Relaxed surfaces of Hf8CN4 (R-3m)

Miller indices refer to the conventional cell with roughly a = 6.4 Å, c = 15.8 Å. A slab's termination, or an adsorbate's site, needn't be the most stable one. Unless it was free, the lattice is the bulk crystal's, which may come from another functional.

A (01-12) slab (2 C, 16 Hf and 8 N atoms), relaxed in RPBE with the first 13 atoms held:
26
Lattice="6.482 0 0 0 6.4972 0 0 0 21.9449" pbc="T T F"
N 1.63 1.623 6.158
N 4.852 1.623 6.158
Hf 0 3.124 6.332
Hf 0 0.041 6.406
Hf 3.241 0.111 6.377
Hf 3.241 3.192 6.365
N 0 0.015 8.58
N 3.241 0.015 8.58
Hf 1.639 1.62 8.554
Hf 4.843 1.62 8.554
C 3.241 3.264 8.58
Hf 1.639 4.907 8.606
Hf 4.843 4.907 8.606
Hf 0 0.024 10.838
Hf 3.241 6.464 10.84
Hf 0 3.315 10.889
Hf 3.241 3.301 10.85
N 1.615 4.903 10.88
N 4.867 4.903 10.88
Hf 1.569 1.724 13.057
Hf 4.913 1.724 13.057
Hf 1.57 4.861 13.071
Hf 4.911 4.861 13.071
N 0 3.314 13.234
C 0 0.046 13.275
N 3.241 3.302 13.307

A (01-12) slab (2 C, 16 Hf and 8 N atoms), relaxed in RPBE with the first 13 atoms held:
26
Lattice="6.482 0 0 0 6.4972 0 0 0 21.9449" pbc="T T F"
N 3.241 3.299 6.123
C 0 0.039 6.155
N 0 3.306 6.196
Hf 1.57 1.716 6.38
Hf 4.912 1.716 6.38
Hf 1.573 4.854 6.363
Hf 4.909 4.854 6.363
Hf 0 3.322 8.535
Hf 3.241 3.309 8.57
N 1.62 4.896 8.571
N 4.861 4.896 8.571
Hf 0 6.483 8.571
Hf 3.241 6.47 8.606
N 0 0.006 10.835
N 3.241 0.007 10.839
C 3.241 3.256 10.839
Hf 1.631 4.887 10.841
Hf 4.851 4.887 10.841
Hf 1.608 1.635 10.865
Hf 4.874 1.635 10.865
Hf 0 0.039 13.016
Hf 3.241 0.109 13.03
Hf 0 3.115 13.103
Hf 3.241 3.184 13.057
N 1.63 1.616 13.269
N 4.852 1.616 13.269

A (01-12) slab with N added as an adsorbate (2 C, 16 Hf and 9 N atoms), relaxed in RPBE with the first 13 atoms held:
27
Lattice="6.482 0 0 0 6.4972 0 0 0 21.9449" pbc="T T F"
N 3.241 3.299 6.123
C 0 0.039 6.155
N 0 3.306 6.196
Hf 1.57 1.716 6.38
Hf 4.912 1.716 6.38
Hf 1.573 4.854 6.363
Hf 4.909 4.854 6.363
Hf 0 3.322 8.535
Hf 3.241 3.309 8.57
N 1.62 4.896 8.571
N 4.861 4.896 8.571
Hf 0 6.483 8.571
Hf 3.241 6.47 8.606
Hf 4.884 1.644 10.841
Hf 1.637 4.892 10.823
Hf 4.84 4.89 10.842
N 3.257 0.009 10.878
Hf 1.611 1.635 10.866
C 3.238 3.25 10.851
N 0.003 6.495 10.873
Hf 6.444 0.031 13.029
Hf 3.291 0.057 13.04
Hf 3.298 3.22 13.045
Hf 6.442 3.179 13.1
N 4.861 1.614 13.215
N 1.618 1.62 13.263
N 4.878 4.878 13.26

A (01-12) slab with N added as an adsorbate (2 C, 16 Hf and 9 N atoms), relaxed in RPBE with the first 13 atoms held:
27
Lattice="6.482 0 0 0 6.4972 0 0 0 21.9449" pbc="T T F"
N 1.63 1.623 6.158
N 4.852 1.623 6.158
Hf 0 3.124 6.332
Hf 0 0.041 6.406
Hf 3.241 0.111 6.377
Hf 3.241 3.192 6.365
N 0 0.015 8.58
N 3.241 0.015 8.58
Hf 1.639 1.62 8.554
Hf 4.843 1.62 8.554
C 3.241 3.264 8.58
Hf 1.639 4.907 8.606
Hf 4.843 4.907 8.606
Hf 0 0.008 10.833
Hf 3.241 3.333 10.835
Hf 3.241 6.468 10.846
Hf 0 3.325 10.883
N 1.63 4.912 10.915
N 4.852 4.912 10.915
Hf 1.618 1.665 13.065
Hf 4.867 1.667 13.065
Hf 1.608 4.924 13.076
Hf 4.873 4.926 13.076
N 3.241 0.048 13.204
N 0 3.3 13.22
C 0 0.047 13.264
N 3.241 3.293 13.276

A (01-12) slab with F added as an adsorbate (2 C, 1 F, 16 Hf and 8 N atoms), relaxed in r2SCAN with the first 13 atoms held:
27
Lattice="6.4127 0 0 0 6.4335 0 0 0 21.8743" pbc="T T F"
N 0 0.003 6.135
C 3.206 3.231 6.154
N 3.206 6.426 6.198
Hf 1.652 1.569 6.376
Hf 4.76 1.569 6.376
Hf 1.649 4.897 6.356
Hf 4.764 4.897 6.356
Hf 3.206 3.281 8.547
N 1.603 4.856 8.544
N 4.81 4.856 8.544
Hf 0 6.432 8.541
Hf 3.206 6.41 8.505
Hf 0 3.303 8.583
C 0 0.051 10.785
Hf 1.627 1.651 10.79
Hf 4.786 1.651 10.79
N 3.206 3.244 10.816
N 0 3.271 10.787
Hf 1.606 4.864 10.806
Hf 4.806 4.864 10.807
Hf 0 0.12 12.93
Hf 0 3.141 12.902
Hf 3.206 3.319 13.009
Hf 3.207 0.143 13.153
N 1.635 1.661 13.164
N 4.778 1.661 13.164
F 3.207 4.895 14.473

A (01-12) slab with F added as an adsorbate (2 C, 1 F, 16 Hf and 8 N atoms), relaxed in r2SCAN with the first 13 atoms held:
27
Lattice="6.4127 0 0 0 6.4335 0 0 0 21.8743" pbc="T T F"
N 1.593 1.669 6.174
N 4.82 1.669 6.174
Hf 3.206 0.184 6.329
Hf 0 0.114 6.364
Hf 0 3.17 6.38
Hf 3.206 3.242 6.406
Hf 1.589 1.668 8.536
Hf 4.824 1.668 8.536
C 0 0.042 8.559
N 0 3.258 8.559
N 3.206 3.258 8.559
Hf 1.589 4.848 8.583
Hf 4.824 4.848 8.583
Hf 0 0.035 10.832
Hf 3.206 3.22 10.795
Hf 0 3.253 10.806
N 1.591 4.83 10.846
N 4.821 4.83 10.846
Hf 3.206 6.425 10.83
Hf 1.66 4.873 12.974
Hf 4.752 4.873 12.974
N 0 6.262 13.149
Hf 1.581 1.54 13.213
Hf 4.832 1.54 13.213
C 3.206 3.164 13.168
N 3.206 6.431 13.183
F 0 1.97 14.628

A (01-12) slab (3 C, 24 Hf and 12 N atoms), relaxed in r2SCAN with the first 13 atoms held:
39
Lattice="6.4127 0 0 0 6.4335 0 0 0 26.4161" pbc="T T F"
Hf 1.589 4.848 12.042
Hf 4.824 4.848 12.042
C 0 0.042 12.065
Hf 1.589 1.668 12.088
Hf 4.824 1.668 12.088
N 0 3.258 12.065
N 3.206 3.258 12.065
Hf 0 0.085 14.339
N 1.603 1.66 14.336
N 4.81 1.66 14.336
Hf 0 3.214 14.297
Hf 3.206 3.236 14.333
Hf 3.206 0.107 14.374
N 0 0.008 7.393
C 3.206 3.23 7.411
N 3.206 6.425 7.459
Hf 1.654 1.566 7.621
Hf 4.759 1.566 7.621
Hf 1.651 4.896 7.621
Hf 4.762 4.896 7.621
Hf 0 0.003 9.801
Hf 3.206 0.002 9.787
Hf 0 3.307 9.806
Hf 3.206 3.251 9.817
N 1.607 4.85 9.798
N 4.806 4.85 9.798
N 0 0.075 16.59
N 3.206 0.067 16.577
Hf 1.609 1.677 16.595
Hf 4.803 1.677 16.595
C 3.206 3.283 16.594
Hf 1.587 4.893 16.599
Hf 4.826 4.893 16.599
Hf 0 0.058 18.744
Hf 3.206 6.416 18.747
Hf 0 3.435 18.83
Hf 3.206 3.367 18.786
N 1.611 4.921 18.971
N 4.802 4.921 18.971

A (01-15) slab (8 C, 64 Hf and 32 N atoms), relaxed in r2SCAN:
104
Lattice="6.4127 0 0 0 21.2937 0 0 0 25.9778" pbc="T T F"
N 3.206 4.194 7.795
Hf 1.707 5.546 8.068
Hf 4.705 5.546 8.068
Hf 0 10.744 8.428
Hf 3.206 10.751 8.378
Hf 1.56 16.022 8.377
Hf 4.852 16.022 8.377
Hf 3.206 21.248 8.37
Hf 0 21.269 8.354
N 0 4.63 8.643
C 3.206 7.041 8.671
C 0 17.468 8.804
N 1.6 1.401 8.875
N 4.813 1.401 8.875
N 1.61 12.147 8.928
N 4.803 12.147 8.928
Hf 3.206 2.85 9.33
Hf 0 2.789 9.541
Hf 0 13.562 9.54
Hf 1.641 8.315 9.56
Hf 4.771 8.315 9.56
Hf 3.206 13.531 9.61
Hf 1.568 18.857 9.605
Hf 4.845 18.857 9.605
N 0 9.755 10.246
N 0 20.329 10.245
N 3.206 20.347 10.224
N 3.206 9.745 10.254
Hf 0 5.801 10.726
Hf 3.206 5.884 10.866
Hf 1.597 0.464 10.993
Hf 4.816 0.464 10.993
Hf 1.607 11.184 11.041
Hf 4.806 11.184 11.041
Hf 0 16.47 11.008
Hf 3.206 16.516 10.958
N 1.589 7.275 11.512
N 4.824 7.275 11.512
C 0 1.938 11.628
C 3.206 12.675 11.678
N 1.596 17.923 11.656
N 4.817 17.923 11.656
Hf 0 8.681 12.214
Hf 3.206 8.724 12.222
Hf 0 19.353 12.245
Hf 1.575 3.43 12.289
Hf 4.837 3.43 12.289
Hf 3.206 19.335 12.261
Hf 1.628 14.108 12.45
Hf 4.785 14.108 12.45
N 0 4.888 12.916
N 3.206 4.873 12.893
N 3.206 15.541 13.062
N 0 15.556 13.085
Hf 1.578 6.32 13.528
Hf 4.834 6.32 13.528
Hf 0 1.093 13.717
Hf 3.206 1.076 13.732
Hf 1.631 16.998 13.689
Hf 4.782 16.998 13.689
Hf 0 11.704 13.755
Hf 3.206 11.748 13.764
N 1.611 2.505 14.322
N 4.802 2.505 14.322
C 0 7.753 14.3
C 3.206 18.491 14.35
N 1.618 13.153 14.466
N 4.795 13.153 14.466
Hf 1.6 9.244 14.937
Hf 4.813 9.244 14.937
Hf 0 3.913 15.02
Hf 3.206 3.959 14.97
Hf 1.609 19.965 14.985
Hf 4.804 19.965 14.985
Hf 0 14.545 15.112
Hf 3.206 14.627 15.252
N 3.206 0.1 15.732
N 0 10.683 15.724
N 3.206 10.674 15.732
N 0 0.082 15.753
Hf 1.638 1.571 16.372
Hf 4.774 1.571 16.372
Hf 0 6.897 16.368
Hf 3.206 6.866 16.438
Hf 1.565 12.114 16.418
Hf 4.848 12.114 16.418
Hf 3.206 17.64 16.437
Hf 0 17.579 16.648
N 1.596 8.282 17.05
N 4.816 8.282 17.05
N 1.606 19.027 17.103
N 4.806 19.027 17.103
C 3.206 2.961 17.174
C 0 13.388 17.307
N 3.206 15.799 17.335
Hf 3.206 9.684 17.55
Hf 1.646 4.407 17.601
Hf 4.767 4.407 17.601
Hf 0 9.678 17.599
Hf 0 20.475 17.608
Hf 3.206 20.453 17.624
Hf 1.499 14.883 17.91
Hf 4.914 14.883 17.91
N 0 16.235 18.183
